Relaxed surfaces of Tl2Pb2Zr2TaNbO12 (Pm)

Miller indices refer to the conventional cell with roughly a = 5.9 Å, b = 5.8 Å, c = 8.2 Å, beta = 90.0°. A slab's termination, or an adsorbate's site, needn't be the most stable one. Unless it was free, the lattice is the bulk crystal's, which may come from another functional.

A (001) slab (4 Nb, 48 O, 8 Pb, 4 Ta, 8 Tl and 8 Zr atoms), relaxed in r2SCAN with the first 34 atoms held:
80
Lattice="8.2499 0 0 0.0458 8.2498 0 0 0 31.4055" pbc="T T F"
Pb 8.079 3.932 11.748
Pb 3.977 8.057 11.748
O 2.182 0.02 13.623
O 6.3 0.132 13.63
O 0.032 2.182 13.623
O 4.269 2.174 13.63
O 6.33 4.145 13.623
O 2.198 4.257 13.63
O 0.167 6.299 13.63
O 4.18 6.307 13.623
Zr 2.042 2.031 13.776
Nb 6.177 2.041 13.767
Nb 2.075 6.165 13.767
Zr 6.19 6.155 13.776
O 6.28 2.143 15.703
O 2.178 6.268 15.703
Tl 4.14 4.117 15.809
Tl 8.257 4.109 15.81
Tl 4.155 8.234 15.81
Tl 8.288 8.242 15.809
O 2.149 2.137 15.893
O 6.296 6.262 15.893
Zr 6.172 2.036 17.842
Zr 2.07 6.16 17.842
Ta 2.066 2.054 17.85
Ta 6.214 6.179 17.85
O 6.301 0.009 17.958
O 2.164 0.127 17.967
O 0.139 2.163 17.967
O 4.146 2.176 17.958
O 2.199 4.134 17.958
O 6.311 4.251 17.967
O 0.044 6.3 17.958
O 4.286 6.288 17.967
Tl 3.811 4.133 7.334
Tl 0.1 4.201 7.346
Tl 0.052 7.913 7.334
Tl 3.934 8.014 7.455
O 1.982 6.073 7.588
O 2.137 2.295 7.707
O 6.455 6.249 7.707
Ta 2.042 2.057 9.53
Ta 6.217 6.156 9.53
O 6.303 0.037 9.622
O 2.181 0.114 9.619
O 4.174 2.177 9.622
Zr 2.071 6.161 9.58
O 4.274 6.305 9.619
O 0.1 2.184 9.67
O 6.332 4.212 9.67
Zr 6.176 2.04 9.784
O 2.213 4.129 9.801
O 0.039 6.315 9.801
Pb 3.852 3.967 11.618
Pb 8.136 7.955 11.618
O 2.246 2.192 11.676
O 6.316 2.179 11.716
O 2.259 6.348 11.741
O 6.352 6.359 11.676
O 2.133 2.221 19.937
O 6.36 2.223 19.872
Pb 8.044 3.897 19.916
O 6.38 6.246 19.937
Pb 7.956 0.093 19.966
Pb 4.239 3.831 19.966
O 2.115 6.205 20
Pb 4.162 0.037 20.355
O 6.245 0.1 21.772
O 4.236 2.12 21.772
Nb 2.069 6.16 21.811
O 0.028 2.129 21.909
Zr 2.052 2.082 21.885
O 6.277 4.141 21.909
Zr 6.241 6.165 21.885
O 2.203 0.03 21.964
O 4.19 6.328 21.964
O 2.201 4.277 22.108
O 0.187 6.302 22.108
Nb 6.242 2.105 22.288
O 6.182 2.046 23.995

A (001) slab (2 Nb, 24 O, 4 Pb, 2 Ta, 4 Tl and 4 Zr atoms), relaxed in r2SCAN with the first 20 atoms held:
40
Lattice="5.8173 0 0 0 5.8497 0 0 0 29.5298" pbc="T T F"
Ta 0 2.92 11.727
Zr 2.909 5.818 11.718
O 1.436 1.63 11.844
O 4.381 1.63 11.844
O 1.381 4.481 11.835
O 4.436 4.481 11.835
O 2.909 0.205 13.792
Pb 2.909 2.651 13.827
O 0 3.139 13.756
Pb 0 5.599 13.751
O 1.524 1.561 15.703
O 4.293 1.561 15.703
O 1.469 4.56 15.71
O 4.348 4.56 15.71
Nb 2.909 5.819 15.847
Zr 0 2.88 15.856
O 2.909 0.115 17.782
Tl 2.909 2.902 17.889
Tl 0 5.839 17.888
O 0 3.03 17.973
O 1.496 1.595 7.492
O 4.321 1.595 7.492
O 1.509 4.622 7.479
O 4.308 4.622 7.479
Nb 2.909 0.039 7.725
Zr 0 2.921 7.716
Tl 0 0.03 9.523
Tl 2.909 2.961 9.514
O 2.909 0.117 9.59
O 0 3.021 9.736
Zr 2.909 5.761 19.942
O 1.487 1.647 20.05
O 4.331 1.647 20.05
Ta 0 2.86 19.955
O 1.341 4.492 20.075
O 4.476 4.492 20.075
O 2.909 0.231 21.95
Pb 2.909 2.426 21.915
O 0 3.093 21.918
Pb 0 5.332 21.904

A (110) slab (3 Nb, 36 O, 6 Pb, 3 Ta, 6 Tl and 6 Zr atoms), relaxed in r2SCAN with the first 20 atoms held:
60
Lattice="8.2027 0 0 0.0048 8.2499 0 0 0 25.6561" pbc="T T F"
Pb 4.075 0.176 11.641
Pb 4.153 4.317 11.625
Tl 0.008 0.003 11.813
O 2.159 1.943 11.831
Tl 0.012 4.136 11.804
O 6.029 6.064 11.839
O 2.171 6.08 11.948
O 6.034 1.946 11.951
Zr 6.181 6.204 13.85
Zr 2.042 2.072 13.857
Nb 6.17 2.069 13.86
Ta 2.052 6.178 13.876
O 4.115 1.903 14.025
O 8.105 1.965 13.964
O 6.034 3.977 13.993
O 2.159 4.098 13.997
O 4.082 6.022 14.031
O 0.095 6.097 13.957
O 2.17 8.105 13.984
O 6.029 8.214 14.001
Tl 8.12 0.482 7.35
Tl 0.141 4.572 7.355
Pb 4.114 0.488 7.795
O 5.985 1.796 7.782
Pb 4.061 4.592 7.832
O 2.2 5.922 7.786
O 2.311 2.026 7.858
O 5.913 6.146 7.859
O 0.093 1.968 9.653
Ta 2.028 2.108 9.727
Zr 6.21 2.132 9.73
O 8.12 6.051 9.669
Zr 2.004 6.259 9.748
Nb 6.196 6.251 9.695
O 2.157 0.008 9.798
O 5.985 4.118 9.79
O 4.106 6.001 9.848
O 4.093 1.821 9.856
O 2.208 4.003 9.869
O 6.052 8.131 9.884
Pb 4.155 0.059 15.701
O 2.08 1.88 16.046
O 6.063 1.889 16.002
O 2.088 6.164 15.998
Tl 8.202 8.22 15.985
Tl 0.012 4.092 16.063
O 6.131 6.186 16.073
Pb 4.097 4.148 16.425
Ta 2.041 1.959 17.89
Zr 6.179 2.012 17.942
Zr 2.035 6.209 17.938
Nb 6.185 6.211 17.913
O 2.118 3.955 18.024
O 6.049 4.075 18.04
O 4.028 1.99 18.089
O 4.13 6.028 18.072
O 0.085 1.99 18.195
O 8.09 6.067 18.221
O 6.094 8.073 18.235
O 2.069 8.245 18.228

A (012) slab (4 Nb, 48 O, 8 Pb, 4 Ta, 8 Tl and 8 Zr atoms), relaxed in r2SCAN with the first 36 atoms held:
80
Lattice="5.8497 0 0 -0.0067 14.2355 0 0 0 28.5816" pbc="T T F"
Tl 5.846 0.005 11.786
Zr 5.818 3.554 11.771
O 3.139 7.105 11.761
Pb 5.599 7.102 11.757
Nb 5.819 10.687 11.794
O 3.037 0.054 11.855
O 4.56 9.431 12.511
O 1.561 9.473 12.473
O 1.63 2.422 12.723
O 4.481 2.372 12.747
O 0.115 11.802 13.375
Ta 2.92 1.181 13.454
O 0.205 4.749 13.466
Pb 2.651 4.769 13.495
Zr 2.88 8.315 13.477
Tl 2.902 11.864 13.463
O 1.561 6.981 14.23
O 4.56 7.03 14.204
O 4.481 0.115 14.338
O 1.63 0.075 14.377
Pb 5.599 2.348 15.109
O 3.139 2.351 15.113
Nb 5.819 5.932 15.146
Tl 5.839 9.486 15.138
Zr 5.812 13.035 15.124
O 3.03 9.535 15.207
O 1.561 4.718 15.825
O 4.56 4.677 15.863
O 1.623 11.903 16.075
O 4.474 11.853 16.099
O 0.115 7.048 16.727
Pb 2.651 0.014 16.847
Zr 2.88 3.56 16.829
Tl 2.902 7.109 16.815
Ta 2.914 10.662 16.806
O 0.198 14.23 16.818
O 5.766 1.784 7.164
O 5.425 9.296 7.178
Tl 5.506 4.339 7.72
Pb 5.336 11.362 7.931
O 3.182 4.668 8.634
Zr 0.042 8.122 8.628
Nb 0.04 0.973 8.73
O 3.254 11.476 8.671
O 1.547 14.116 8.984
O 4.413 14.124 9.075
O 1.716 7.129 9.164
O 4.463 7.073 9.394
O 0.05 2.429 9.957
Tl 2.918 2.469 9.968
Ta 2.934 5.837 10.024
O 0.161 9.582 9.982
Zr 2.917 12.962 10.012
Pb 2.769 9.633 10.249
O 1.575 11.688 10.926
O 1.614 4.808 11.017
O 4.534 11.799 10.999
O 4.478 4.873 11.057
O 1.553 2.252 17.566
O 4.535 2.31 17.621
O 1.58 9.573 17.619
O 4.48 9.652 17.674
Pb 5.722 11.779 18.289
O 3.113 11.859 18.478
Nb 5.834 1.282 18.618
Tl 0.003 4.667 18.571
O 2.973 4.721 18.63
Zr 0.014 8.44 18.587
O 1.539 0.009 19.22
O 4.626 14.196 19.478
O 4.504 7.225 19.606
O 1.504 7.275 19.556
Ta 2.975 6.173 19.853
Zr 2.95 13.16 19.942
O 0.248 2.426 19.988
O 0.251 9.881 19.997
Tl 2.663 2.831 20.863
Pb 2.023 9.847 21.224
O 2.878 5.34 21.432
O 2.423 11.958 21.379

A (111) slab (6 Nb, 72 O, 12 Pb, 6 Ta, 12 Tl and 12 Zr atoms), relaxed in r2SCAN with the first 48 atoms held:
120
Lattice="10.0788 0 0 -3.2807 15.0343 0 0 0 26.0428" pbc="T T F"
Tl 3.408 3.014 11.048
Tl 5.116 6.779 11.041
Tl 6.807 10.531 11.048
Tl -1.564 14.296 11.041
O 8.294 2.911 11.174
O -0.05 6.661 11.184
O 1.615 10.428 11.174
O 3.349 14.179 11.184
O 9.058 0.323 12.018
Zr 0.075 2.272 11.955
O 5.951 3.995 12.03
O 0.716 4.188 12.021
Nb 1.759 6.027 11.96
O 2.378 7.84 12.018
Zr 3.474 9.789 11.955
O -0.729 11.513 12.03
O 4.115 11.705 12.021
Nb 5.158 13.544 11.96
O 4.216 0.266 12.139
O 7.615 7.783 12.139
Pb 6.861 1.645 12.721
Pb 8.635 5.388 12.741
Pb 0.181 9.162 12.721
Pb 1.955 12.905 12.741
O 3.249 5.239 12.922
O 6.648 12.757 12.922
O 1.71 1.416 13.002
O 5.109 8.933 13.002
Ta 3.371 0.756 13.808
Zr 5.079 4.531 13.787
O 0.716 6.33 13.775
Ta 6.77 8.273 13.808
Zr -1.601 12.048 13.787
O 4.115 13.847 13.775
O 9.058 2.596 13.878
O 2.378 10.113 13.878
O 4.216 2.489 13.958
O 5.951 6.36 13.965
O 7.615 10.006 13.958
O -0.729 13.877 13.965
Tl 0.009 -0.001 14.733
Tl 1.716 3.763 14.725
Tl 3.408 7.516 14.733
Tl 5.116 11.281 14.725
O 6.629 3.646 14.869
O 8.294 7.413 14.858
O -0.05 11.163 14.869
O 1.615 14.93 14.858
O 0.859 0.804 7.342
O 2.441 6.219 7.342
O 4.254 8.366 7.325
O 5.801 13.73 7.342
Pb 7.935 0.522 7.428
Pb 1.28 8.037 7.431
O 2.505 3.276 7.911
O 5.923 10.803 7.925
O -0.467 6.98 8.419
O 2.918 14.497 8.417
Nb 1.878 1.589 8.525
O 7.784 3.33 8.496
Zr 3.317 4.989 8.493
Nb 5.281 9.116 8.522
O 1.103 10.841 8.492
Zr 6.72 12.525 8.489
Pb -0.395 4.684 9.043
Pb 3.003 12.206 9.03
O 3.318 0.528 9.095
O 6.717 8.044 9.086
O 5.201 4.575 9.188
O -1.477 12.092 9.188
Zr 5.138 0.024 10.038
O 0.801 1.887 10.046
Ta 6.783 3.676 9.999
Zr -1.539 7.539 10.03
O 4.204 9.407 10.045
Ta 0.107 11.192 9.996
O 5.868 1.921 10.161
O 2.422 5.52 10.183
O 7.785 5.464 10.217
O -0.811 9.437 10.174
O 1.105 12.977 10.211
O 5.827 13.038 10.186
O 7.536 1.117 15.46
O 2.589 1.05 15.738
Nb 8.313 3.011 15.672
O 4.046 4.806 15.705
Zr 0.142 6.762 15.735
O 5.958 8.507 15.736
O 0.774 8.661 15.703
Zr 3.506 14.36 15.706
O 9.011 4.834 15.818
Nb 1.729 10.599 15.762
O 2.376 12.412 15.761
O -2.407 12.37 15.931
Pb -1.337 9.859 16.462
O -0.127 2.232 16.576
Pb 7.181 6.253 16.569
Pb 0.587 13.761 16.627
O 3.243 9.795 16.697
Pb 5.324 2.425 16.766
O 1.554 5.861 16.922
O 5.158 13.68 16.924
Zr 1.561 1.675 17.26
O 7.455 2.91 17.394
Ta 3.438 5.068 17.436
Zr 4.764 8.654 17.353
O 0.683 10.701 17.355
Ta 6.924 13.262 17.406
O 2.471 14.92 17.417
O -0.976 7.128 17.461
O 2.313 3.411 17.873
O 3.928 6.891 17.863
O -2.222 14.833 17.969
O 4.81 4.246 18.3
Tl -0.213 4.858 18.507
Tl 1.213 8.483 18.519
Tl 7.65 0.761 18.77
O 5.742 9.336 18.778
O 6.958 12.123 18.778
Tl 6.552 10.535 20.521
